Relaxed surfaces of Cu3BeSe4 (I-42m)

Miller indices refer to the conventional cell with roughly a = 5.4 Å, c = 10.8 Å. A slab's termination, or an adsorbate's site, needn't be the most stable one. Unless it was free, the lattice is the bulk crystal's, which may come from another functional.

A (112) slab (3 Be, 9 Cu and 12 Se atoms), relaxed in r2SCAN with the first 12 atoms held:
24
Lattice="6.5832 0 0 0 7.5909 0 0 0 21.2245" pbc="T T F"
Se 3.242 1.998 5.982
Se 0.113 3.795 5.99
Se 3.242 5.593 5.982
Se 0.032 0 6.062
Cu 2.266 0 6.676
Cu 5.474 1.924 6.692
Be 2.208 3.795 6.707
Cu 5.474 5.667 6.692
Se 2.205 3.795 8.921
Se 2.304 0 9.061
Se 5.441 1.812 9.065
Se 5.441 5.779 9.065
Be 4.4 0 9.81
Cu 1.106 1.895 9.946
Cu 4.377 3.795 9.934
Cu 1.106 5.696 9.946
Cu 3.215 2.015 11.486
Cu 3.215 5.576 11.486
Cu 0.018 0 11.629
Se 4.314 0 12.047
Be 6.555 3.795 12.022
Se 1.023 1.976 12.371
Se 4.441 3.795 12.37
Se 1.023 5.614 12.371

A (112) slab with O added as an adsorbate (3 Be, 9 Cu, 1 O and 12 Se atoms), relaxed in r2SCAN with the first 12 atoms held:
25
Lattice="6.5832 0 0 0 7.5909 0 0 0 21.2245" pbc="T T F"
Se 1.036 1.982 6.45
Se 4.436 3.795 6.441
Se 1.036 5.609 6.45
Se 4.31 0 6.686
Be 6.553 3.795 6.77
Cu 0.011 0 7.11
Cu 3.229 2.005 7.341
Cu 3.229 5.586 7.341
Be 4.395 0 8.921
Cu 1.103 1.898 8.921
Cu 4.395 3.795 8.921
Cu 1.103 5.693 8.921
Se 2.273 0 9.766
Se 5.441 1.832 9.783
Se 2.218 3.796 9.823
Se 5.441 5.76 9.781
Cu 5.096 1.723 12.142
Be 2.065 3.797 12.124
Cu 5.096 5.874 12.14
Cu 2.1 7.59 12.148
O 0.547 3.81 12.228
Se 6.484 0.003 12.926
Se 2.982 1.987 13.049
Se 2.987 5.606 13.053
Se 5.698 3.798 13.162

A (112) slab with O added as an adsorbate (3 Be, 9 Cu, 1 O and 12 Se atoms), relaxed in r2SCAN with the first 12 atoms held:
25
Lattice="6.5832 0 0 0 7.5909 0 0 0 21.2245" pbc="T T F"
Se 3.242 1.998 5.982
Se 0.113 3.795 5.99
Se 3.242 5.593 5.982
Se 0.032 0 6.062
Cu 2.266 0 6.676
Cu 5.474 1.924 6.692
Be 2.208 3.795 6.707
Cu 5.474 5.667 6.692
Se 2.205 3.795 8.921
Se 2.304 0 9.061
Se 5.441 1.812 9.065
Se 5.441 5.779 9.065
Be 4.441 0 9.806
Cu 1.086 1.924 9.946
Cu 4.4 3.796 9.883
Cu 1.087 5.667 9.945
Cu 3.405 1.852 11.109
Cu 3.407 5.74 11.114
Cu 0.204 0 11.578
Se 4.537 0.001 12.073
Se 3.989 3.795 12.349
Se 1.367 1.893 12.353
Be 0.372 3.794 12.446
Se 1.365 5.696 12.353
O 5.591 3.791 13.025

A (112) slab with O added as an adsorbate (3 Be, 9 Cu, 1 O and 12 Se atoms), relaxed in r2SCAN with the first 12 atoms held:
25
Lattice="6.5832 0 0 0 7.5909 0 0 0 21.2245" pbc="T T F"
Se 1.036 1.982 6.45
Se 4.436 3.795 6.441
Se 1.036 5.609 6.45
Se 4.31 0 6.686
Be 6.553 3.795 6.77
Cu 0.011 0 7.11
Cu 3.229 2.005 7.341
Cu 3.229 5.586 7.341
Be 4.395 0 8.921
Cu 1.103 1.898 8.921
Cu 4.395 3.795 8.921
Cu 1.103 5.693 8.921
Se 5.44 1.782 9.723
Se 5.44 5.809 9.723
Se 2.334 0 9.823
Se 1.522 3.795 10.165
O 3.211 3.795 10.659
Cu 5.689 1.799 12.101
Cu 5.689 5.792 12.101
Cu 2.638 0 12.219
Be 3.424 3.795 12.207
Se 0.466 3.795 12.298
Se 0.374 0 12.771
Se 3.676 1.914 13.278
Se 3.676 5.676 13.278

A (112) slab with O added as an adsorbate (3 Be, 9 Cu, 1 O and 12 Se atoms), relaxed in r2SCAN with the first 12 atoms held:
25
Lattice="6.5832 0 0 0 7.5909 0 0 0 21.2245" pbc="T T F"
Se 1.036 1.982 6.45
Se 4.436 3.795 6.441
Se 1.036 5.609 6.45
Se 4.31 0 6.686
Be 6.553 3.795 6.77
Cu 0.011 0 7.11
Cu 3.229 2.005 7.341
Cu 3.229 5.586 7.341
Be 4.395 0 8.921
Cu 1.103 1.898 8.921
Cu 4.395 3.795 8.921
Cu 1.103 5.693 8.921
Se 2.295 0 9.772
Se 5.452 1.817 9.759
Se 5.453 5.774 9.759
Se 2.168 3.795 9.889
Cu 2.322 0 12.145
Cu 5.365 2.035 12.101
Be 2.193 3.796 12.119
Cu 5.365 5.556 12.101
Se 6.544 0 12.736
Se 0.1 3.795 12.82
Se 3.171 1.994 12.902
Se 3.172 5.597 12.902
O 6.368 0.001 14.371

A (112) slab (3 Be, 9 Cu and 12 Se atoms), relaxed in r2SCAN with the first 12 atoms held:
24
Lattice="6.5832 0 0 0 7.5909 0 0 0 21.2245" pbc="T T F"
Se 1.036 1.982 6.45
Se 4.436 3.795 6.441
Se 1.036 5.609 6.45
Se 4.31 0 6.686
Be 6.553 3.795 6.77
Cu 0.011 0 7.11
Cu 3.229 2.005 7.341
Cu 3.229 5.586 7.341
Be 4.395 0 8.921
Cu 1.103 1.898 8.921
Cu 4.395 3.795 8.921
Cu 1.103 5.693 8.921
Se 2.3 0 9.766
Se 5.454 1.835 9.764
Se 2.178 3.795 9.848
Se 5.454 5.756 9.764
Cu 2.235 0 12.14
Cu 5.458 1.925 12.124
Be 2.211 3.795 12.058
Cu 5.457 5.667 12.124
Se 0.005 0 12.771
Se 3.224 1.999 12.819
Se 0.118 3.796 12.776
Se 3.224 5.591 12.819

A (112) slab with OH added as an adsorbate (3 Be, 9 Cu, 1 H, 1 O and 12 Se atoms), relaxed in r2SCAN with the first 12 atoms held:
26
Lattice="6.5832 0 0 0 7.5909 0 0 0 21.2245" pbc="T T F"
Se 1.036 1.982 6.45
Se 4.436 3.795 6.441
Se 1.036 5.609 6.45
Se 4.31 0 6.686
Be 6.553 3.795 6.77
Cu 0.011 0 7.11
Cu 3.229 2.005 7.341
Cu 3.229 5.586 7.341
Be 4.395 0 8.921
Cu 1.103 1.898 8.921
Cu 4.395 3.795 8.921
Cu 1.103 5.693 8.921
Se 5.453 1.821 9.729
Se 2.311 0.025 9.785
Se 5.454 5.731 9.794
Se 2.172 3.805 9.864
Cu 5.743 1.422 11.979
Be 1.95 4.144 12.052
Cu 2.108 0.171 12.151
Cu 5.423 5.296 12.24
O 0.515 4.353 12.599
Se 3.238 5.809 12.795
Se 6.581 7.311 13.148
Se 2.579 2.259 13.245
Se 4.761 3.073 13.236
H 0.613 4.426 13.556

A (112) slab with OH added as an adsorbate (3 Be, 9 Cu, 1 H, 1 O and 12 Se atoms), relaxed in r2SCAN with the first 12 atoms held:
26
Lattice="6.5832 0 0 0 7.5909 0 0 0 21.2245" pbc="T T F"
Se 3.242 1.998 5.982
Se 0.113 3.795 5.99
Se 3.242 5.593 5.982
Se 0.032 0 6.062
Cu 2.266 0 6.676
Cu 5.474 1.924 6.692
Be 2.208 3.795 6.707
Cu 5.474 5.667 6.692
Se 2.205 3.795 8.921
Se 2.304 0 9.061
Se 5.441 1.812 9.065
Se 5.441 5.779 9.065
Be 4.413 0 9.792
Cu 4.394 3.796 9.848
Cu 1.115 1.911 9.89
Cu 1.115 5.68 9.89
Se 4.524 7.588 12.017
Se 0.844 2.187 12.231
Se 4.263 3.792 12.196
Se 0.845 5.395 12.23
Cu 3.08 1.767 12.334
Cu 3.08 5.817 12.333
Cu 0.304 7.586 12.316
Be 6.188 3.79 13.376
O 6.089 3.789 14.823
H 0.25 3.785 15.42

A (112) slab (3 Be, 9 Cu and 12 Se atoms), relaxed in r2SCAN with the first 12 atoms held:
24
Lattice="6.5832 0 0 0 7.5909 0 0 0 21.2245" pbc="T T F"
Se 3.242 1.998 5.982
Se 0.113 3.795 5.99
Se 3.242 5.593 5.982
Se 0.032 0 6.062
Cu 2.266 0 6.676
Cu 5.474 1.924 6.692
Be 2.208 3.795 6.707
Cu 5.474 5.667 6.692
Se 2.205 3.795 8.921
Se 2.304 0 9.061
Se 5.441 1.812 9.065
Se 5.441 5.779 9.065
Be 4.401 0 9.815
Cu 1.113 1.902 9.941
Cu 4.375 3.795 9.945
Cu 1.113 5.689 9.941
Cu 0.025 -0.001 11.539
Cu 3.22 2.014 11.518
Cu 3.221 5.576 11.519
Be 6.561 3.795 12.012
Se 4.331 0 12.05
Se 1.016 1.965 12.363
Se 4.451 3.795 12.384
Se 1.016 5.625 12.363
